Relaxed surfaces of Al2Ga4O9 (C2/m)

Miller indices refer to the conventional cell with roughly a = 36.3 Å, b = 3.0 Å, c = 5.8 Å, beta = 104.1°. A slab's termination, or an adsorbate's site, needn't be the most stable one. Unless it was free, the lattice is the bulk crystal's, which may come from another functional.

A (100) slab (4 Al, 8 Ga and 18 O atoms), relaxed in r2SCAN:
30
Lattice="2.9818 0 0 0 5.7518 0 0 0 29.6944" pbc="T T F"
O 0 3.098 7.035
O 0 5.614 7.013
Ga 1.491 4.359 7.283
Ga 0 1.475 7.937
O 1.491 1.463 9.033
O 1.491 4.387 9.175
Ga 0 4.345 10.221
Al 1.491 1.553 10.903
O 0 2.705 11.012
O 0 0.23 11.1
O 1.491 1.357 12.84
O 1.491 4.604 12.928
Al 0 0.031 13.013
Ga 1.491 2.976 13.771
O 0 2.934 14.84
O 0 0.135 14.855
Ga 1.491 0.093 15.923
Al 0 3.039 16.682
O 1.491 4.217 16.767
O 1.491 1.713 16.855
O 0 2.84 18.594
O 0 0.365 18.683
Al 1.491 1.517 18.791
Ga 0 4.476 19.473
O 1.491 4.434 20.52
O 1.491 1.607 20.661
Ga 0 1.594 21.757
Ga 1.491 4.462 22.411
O 0 3.207 22.681
O 0 5.723 22.659

A (100) slab with H added as an adsorbate (8 Al, 16 Ga, 1 H and 36 O atoms, net moment 0.6 μB), relaxed in r2SCAN with the first 46 atoms held:
61
Lattice="-5.9636 0 0 -2.9818 -5.7518 0 0 0 29.6944" pbc="T T F"
O -5.964 -2.654 5.785
O -2.982 -2.654 5.785
O -5.964 -0.137 5.763
O -2.982 -0.137 5.763
Ga -4.473 -1.392 6.033
Ga -1.491 -1.392 6.033
Ga -5.964 -4.277 6.687
Ga -2.982 -4.277 6.687
O -7.455 -4.289 7.783
O -4.473 -4.289 7.783
O -4.473 -1.365 7.925
O -1.491 -1.365 7.925
Ga -5.964 -1.407 8.971
Ga -2.982 -1.407 8.971
Al -7.455 -4.199 9.653
Al -4.473 -4.199 9.653
O -5.964 -3.047 9.762
O -2.982 -3.047 9.762
O -5.964 -5.522 9.85
O -2.982 -5.522 9.85
O -7.455 -4.395 11.59
O -4.473 -4.395 11.59
O -4.473 -1.148 11.678
O -1.491 -1.148 11.678
Al -5.964 -5.721 11.763
Al -2.982 -5.721 11.763
Ga -4.473 -2.776 12.521
Ga -1.491 -2.776 12.521
O -5.964 -5.616 13.605
O -2.982 -5.616 13.605
O -5.964 -2.818 13.59
O -2.982 -2.818 13.59
Ga -7.455 -5.658 14.673
Ga -4.473 -5.658 14.673
Al -5.964 -2.713 15.432
Al -2.982 -2.713 15.432
O -4.473 -1.535 15.517
O -1.491 -1.535 15.517
O -7.455 -4.039 15.605
O -4.473 -4.039 15.605
O -5.964 -2.912 17.344
O -2.982 -2.912 17.344
O -5.964 -5.387 17.433
O -2.982 -5.387 17.433
Al -7.455 -4.235 17.541
Al -4.473 -4.235 17.541
Ga -5.964 -1.285 18.241
Ga -2.982 -1.27 18.242
O -4.47 -1.317 19.325
O -1.493 -1.317 19.325
O -7.431 -4.123 19.395
O -4.497 -4.123 19.396
Ga -2.982 -4.219 20.401
Ga -5.964 -4.126 20.557
Ga -4.528 -1.195 21.235
Ga -1.436 -1.195 21.236
O -2.982 -0.047 21.441
O -2.982 -5.687 21.493
O -5.964 -2.507 21.497
O -2.983 -2.674 21.573
H -2.981 -2.976 22.5
